Relaxed surfaces of MgIn4Te4 (C2/m)

Miller indices refer to the conventional cell with roughly a = 14.6 Å, b = 4.3 Å, c = 9.3 Å, beta = 104.9°. A slab's termination, or an adsorbate's site, needn't be the most stable one. Unless it was free, the lattice is the bulk crystal's, which may come from another functional.

A (101) slab (16 In, 4 Mg and 16 Te atoms), relaxed in r2SCAN+rVV10 with the first 18 atoms held:
36
Lattice="4.4037 0 0 0 20.1581 0 0 0 25.3346" pbc="T T F"
In 2.202 4.533 10.421
Te 0 6.3 10.769
Te 0 11.307 10.795
In 2.202 17.766 10.886
Mg 2.202 13.356 11.042
In 2.202 8.945 11.197
Te 0 0.253 11.314
Te 0 15.404 11.289
In 2.202 2.02 11.662
In 0 11.335 13.672
Te 2.202 13.103 14.02
Te 2.202 18.11 14.046
In 0 4.41 14.137
Mg 0 0 14.293
In 0 15.748 14.449
Te 2.202 2.048 14.54
Te 2.202 7.055 14.565
In 0 8.823 14.913
Te 2.202 20.02 7.194
Te 2.202 4.593 7.501
In 0 10.777 7.626
Mg 0 6.621 7.982
Te 2.202 8.579 7.987
Te 2.202 13.93 7.963
In 0 18.44 7.963
In 0 2.319 8.202
In 0 15.624 8.436
In 2.202 17.89 16.899
In 2.202 11.036 17.133
Te 0 4.776 17.348
Mg 2.202 6.735 17.352
In 2.202 15.073 17.372
Te 0 19.583 17.371
In 2.202 2.578 17.708
Te 0 8.762 17.833
Te 0 13.494 18.141

A (001) slab (8 In, 2 Mg and 8 Te atoms), relaxed in r2SCAN+rVV10 with the first 8 atoms held:
18
Lattice="4.4037 0 0 -2.2018 7.5395 0 0 0 30.9703" pbc="T T F"
Te 0 1.056 12.009
In 0 6.851 12.457
In 0 5.119 14.66
Te 2.202 3.375 15.108
In 0 0.803 15.862
Te 0 6.385 17.244
Mg 2.202 4.431 17.905
Te 0 2.476 18.565
In 0 3.754 7.202
Te 2.203 1.82 8.308
Mg 0 0.142 9.331
Te 0 5.673 9.76
In 2.202 3.506 10.965
In 2.201 0.53 19.905
Te 2.201 5.451 20.74
In 0 3.719 21.181
In -0.002 1.624 23.043
Te 2.2 0.388 24.134

A (201) slab (12 In, 3 Mg and 12 Te atoms), relaxed in r2SCAN+rVV10 with the first 9 atoms held:
27
Lattice="4.4037 0 0 -2.2018 13.7455 0 0 0 27.6015" pbc="T T F"
Te 2.202 6.791 11.938
In 0 11.161 12.082
In 0 8.426 12.694
Te 2.202 12.795 12.838
In 2.202 1.519 13.88
Te 0 3.909 14.047
Mg 2.202 5.841 14.772
Te 0 7.772 15.497
In 2.202 10.163 15.664
Te 0 1.613 7.328
Te 0 7.564 8.073
In 2.202 3.093 8.254
In 2.202 5.909 8.765
Te 0 11.94 9.262
In 2.2 9.589 9.583
Mg 0 0.021 9.909
Te 2.201 1.916 10.906
In -0.001 4.109 10.971
Te 0.001 12.583 16.402
In 0 3.156 16.789
In 0.001 0.422 17.27
Te 2.202 4.68 17.733
In 0.001 7.5 18.682
Te 2.203 9.778 18.878
Mg 0.001 11.614 19.055
Te 2.202 13.622 20.097
In 2.202 2.133 20.498
